Relaxed structures from a DFT study of these cases:
- the step along [1-10] on the (110) surface of MoSi2; C11b structure, unreconstructed, one layer high, from the vicinal (1 1 -1) surface with terraces 7.8 Å wide
- the (1 1 -1) surface of MoSi2; C11b structure, unreconstructed, vicinal to (110)

They can include metastable forms, forms that only their symmetry keeps from distorting, and reference structures, such as a clean host or a free molecule. Many lattices were held, and may come from another functional.

A slab (17 Mo and 32 Si atoms), relaxed in PBEsol:
49
Lattice="4.5128 0 0 2.2564 8.141 0 0 0 29.3" pbc="T T F"
Mo 4.513 2.565 6.11
Si 2.256 3.687 6.428
Si 4.513 4.985 6.782
Mo 2.256 6.205 7.155
Si 4.513 7.456 7.426
Si 4.513 0.643 7.665
Mo 2.256 1.891 8.201
Si 4.513 3.102 8.514
Si 2.256 4.384 8.876
Mo 4.513 5.622 9.273
Si 2.256 6.878 9.561
Si 4.513 8.135 9.94
Mo 4.513 1.228 10.317
Si 2.256 2.483 10.657
Si 4.513 3.752 11.048
Mo 2.256 5.004 11.417
Si 4.513 6.252 11.76
Si 2.256 7.516 12.117
Mo 2.256 0.623 12.488
Si 4.513 1.861 12.834
Si 2.256 3.136 13.204
Mo 4.513 4.38 13.569
Si 2.256 5.626 13.926
Si 4.513 6.896 14.294
Mo 0 0 14.65
Si 2.256 1.245 15.006
Si 4.513 2.515 15.374
Mo 2.256 3.761 15.731
Si 4.513 5.005 16.096
Si 2.256 6.28 16.466
Mo 4.513 7.518 16.812
Si 4.513 0.625 17.183
Si 2.256 1.889 17.54
Mo 4.513 3.137 17.883
Si 2.256 4.389 18.252
Si 4.513 5.658 18.643
Mo 2.256 6.913 18.983
Si 2.256 0.006 19.36
Si 4.513 1.263 19.739
Mo 2.256 2.519 20.027
Si 4.513 3.757 20.424
Si 2.256 5.039 20.786
Mo 4.513 6.25 21.099
Si 2.256 7.498 21.635
Si 2.256 0.685 21.874
Mo 4.513 1.936 22.145
Si 2.256 3.156 22.518
Si 4.513 4.455 22.872
Mo 2.256 5.576 23.19

A slab (12 Mo and 22 Si atoms), relaxed in PBEsol:
34
Lattice="4.5128 0 0 2.2564 8.141 0 0 0 23.9" pbc="T T F"
Mo 3.385 3.826 6.116
Si 5.641 4.947 6.433
Si 3.385 6.244 6.788
Mo 5.641 7.463 7.158
Si 1.128 0.573 7.432
Si 3.385 1.901 7.671
Mo 1.128 3.147 8.201
Si 3.385 4.362 8.521
Si 5.641 5.642 8.885
Mo 3.385 6.877 9.278
Si 5.641 8.135 9.569
Si 1.128 1.251 9.946
Mo 3.385 2.487 10.32
Si 1.128 3.743 10.669
Si 3.385 5.012 11.062
Mo 5.641 6.259 11.422
Si 3.385 7.513 11.776
Si 3.385 0.628 12.124
Mo 1.128 1.882 12.478
Si 3.385 3.129 12.838
Si 5.641 4.398 13.231
Mo 3.385 5.654 13.58
Si 5.641 6.89 13.954
Si 1.128 0.006 14.331
Mo 3.385 1.264 14.622
Si 1.128 2.499 15.015
Si 3.385 3.779 15.379
Mo 5.641 4.994 15.699
Si 3.385 6.24 16.229
Si 5.641 7.568 16.468
Mo 1.128 0.678 16.742
Si 3.385 1.897 17.112
Si 1.128 3.194 17.467
Mo 3.385 4.315 17.784

A slab (16 Mo and 32 Si atoms), relaxed in PBEsol:
48
Lattice="4.5128 0 0 2.2564 8.141 0 0 0 29" pbc="T T F"
Si 3.385 3.386 5.969
Mo 5.641 4.334 6.463
Si 3.385 5.636 6.784
Si 5.641 6.855 7.145
Mo 3.385 8.097 7.562
Si 3.385 1.2 7.802
Si 1.128 2.464 8.033
Mo 3.385 3.757 8.578
Si 5.641 4.961 8.897
Si 3.385 6.25 9.266
Mo 5.641 7.489 9.645
Si 1.128 0.612 9.965
Si 3.385 1.874 10.323
Mo 1.128 3.111 10.719
Si 3.385 4.362 11.064
Si 5.641 5.631 11.433
Mo 3.385 6.884 11.802
Si 5.641 8.126 12.149
Si 1.128 1.253 12.513
Mo 3.385 2.5 12.875
Si 1.128 3.743 13.224
Si 3.385 5.015 13.603
Mo 5.641 6.26 13.961
Si 3.385 7.505 14.315
Si 3.385 0.636 14.685
Mo 1.128 1.881 15.039
Si 3.385 3.126 15.397
Si 5.641 4.398 15.776
Mo 3.385 5.641 16.125
Si 5.641 6.888 16.487
Si 1.128 0.015 16.851
Mo 3.385 1.257 17.198
Si 1.128 2.51 17.567
Si 3.385 3.78 17.936
Mo 5.641 5.03 18.281
Si 3.385 6.267 18.677
Si 5.641 7.529 19.035
Mo 1.128 0.652 19.355
Si 3.385 1.891 19.734
Si 1.128 3.18 20.103
Mo 3.385 4.384 20.422
Si 5.641 5.677 20.967
Si 3.385 6.941 21.198
Mo 3.385 0.044 21.438
Si 1.128 1.286 21.855
Si 3.385 2.505 22.216
Mo 1.128 3.807 22.537
Si 3.385 4.755 23.031

A slab (12 Mo and 24 Si atoms), relaxed in PBEsol:
36
Lattice="4.5128 0 0 2.2564 8.141 0 0 0 24.6" pbc="T T F"
Si 1.128 2.764 5.941
Mo 3.385 3.716 6.427
Si 5.641 5.017 6.75
Si 3.385 6.232 7.113
Mo 5.641 7.475 7.524
Si 1.128 0.578 7.771
Si 3.385 1.844 8.002
Mo 1.128 3.137 8.543
Si 3.385 4.342 8.865
Si 5.641 5.63 9.236
Mo 3.385 6.867 9.611
Si 5.641 8.129 9.93
Si 1.128 1.252 10.292
Mo 3.385 2.49 10.679
Si 1.128 3.743 11.031
Si 3.385 5.011 11.409
Mo 5.641 6.265 11.77
Si 3.385 7.512 12.119
Si 3.385 0.629 12.481
Mo 1.128 1.876 12.83
Si 3.385 3.13 13.191
Si 5.641 4.398 13.569
Mo 3.385 5.651 13.921
Si 5.641 6.889 14.308
Si 1.128 0.012 14.67
Mo 3.385 1.274 14.989
Si 1.128 2.511 15.364
Si 3.385 3.799 15.735
Mo 5.641 5.004 16.057
Si 3.385 6.297 16.598
Si 5.641 7.563 16.829
Mo 1.128 0.666 17.076
Si 3.385 1.909 17.487
Si 1.128 3.124 17.85
Mo 3.385 4.425 18.173
Si 5.641 5.377 18.659

A slab (15 Mo and 32 Si atoms), relaxed in PBEsol:
47
Lattice="4.5128 0 0 2.2564 8.141 0 0 0 28.6" pbc="T T F"
Si 2.256 3.729 6.196
Si 4.513 5.086 6.407
Mo 2.256 6.216 6.819
Si 4.513 7.483 7.09
Si 4.513 0.618 7.44
Mo 2.256 1.885 7.846
Si 4.513 3.105 7.961
Si 2.256 4.396 8.573
Mo 4.513 5.638 8.916
Si 2.256 6.876 9.232
Si 2.256 0 9.613
Mo 4.513 1.23 9.959
Si 2.256 2.482 10.301
Si 4.513 3.747 10.659
Mo 2.256 5.001 11.064
Si 4.513 6.248 11.416
Si 2.256 7.527 11.765
Mo 2.256 0.625 12.139
Si 4.513 1.863 12.487
Si 2.256 3.139 12.854
Mo 4.513 4.38 13.213
Si 2.256 5.624 13.577
Si 4.513 6.899 13.947
Mo 0 0 14.3
Si 2.256 1.242 14.653
Si 4.513 2.517 15.023
Mo 2.256 3.761 15.387
Si 4.513 5.002 15.746
Si 2.256 6.278 16.113
Mo 4.513 7.516 16.461
Si 4.513 0.614 16.835
Si 2.256 1.893 17.184
Mo 4.513 3.14 17.536
Si 2.256 4.394 17.941
Si 4.513 5.659 18.299
Mo 2.256 6.911 18.641
Si 2.256 0 18.987
Si 4.513 1.265 19.368
Mo 2.256 2.503 19.684
Si 4.513 3.745 20.027
Si 2.256 5.036 20.639
Mo 4.513 6.256 20.754
Si 2.256 7.523 21.16
Si 2.256 0.658 21.51
Mo 4.513 1.925 21.781
Si 2.256 3.055 22.193
Si 4.513 4.412 22.404

A slab (11 Mo and 24 Si atoms), relaxed in PBEsol:
35
Lattice="4.5128 0 0 2.2564 8.141 0 0 0 24.3" pbc="T T F"
Si 4.513 3.104 6.225
Si 2.256 4.463 6.418
Mo 4.513 5.59 6.835
Si 2.256 6.858 7.108
Si 4.513 8.133 7.462
Mo 4.513 1.258 7.861
Si 2.256 2.477 7.986
Si 4.513 3.772 8.596
Mo 2.256 5.011 8.928
Si 4.513 6.251 9.25
Si 2.256 7.514 9.634
Mo 2.256 0.605 9.973
Si 4.513 1.857 10.32
Si 2.256 3.121 10.674
Mo 4.513 4.381 11.085
Si 2.256 5.626 11.439
Si 4.513 6.906 11.784
Mo 0 0 12.15
Si 2.256 1.235 12.516
Si 4.513 2.515 12.861
Mo 2.256 3.76 13.215
Si 4.513 5.02 13.626
Si 2.256 6.284 13.98
Mo 4.513 7.536 14.327
Si 4.513 0.627 14.666
Si 2.256 1.89 15.05
Mo 4.513 3.13 15.372
Si 2.256 4.369 15.704
Si 4.513 5.664 16.314
Mo 2.256 6.883 16.439
Si 2.256 0.008 16.838
Si 4.513 1.283 17.192
Mo 2.256 2.551 17.465
Si 4.513 3.678 17.882
Si 2.256 5.038 18.075
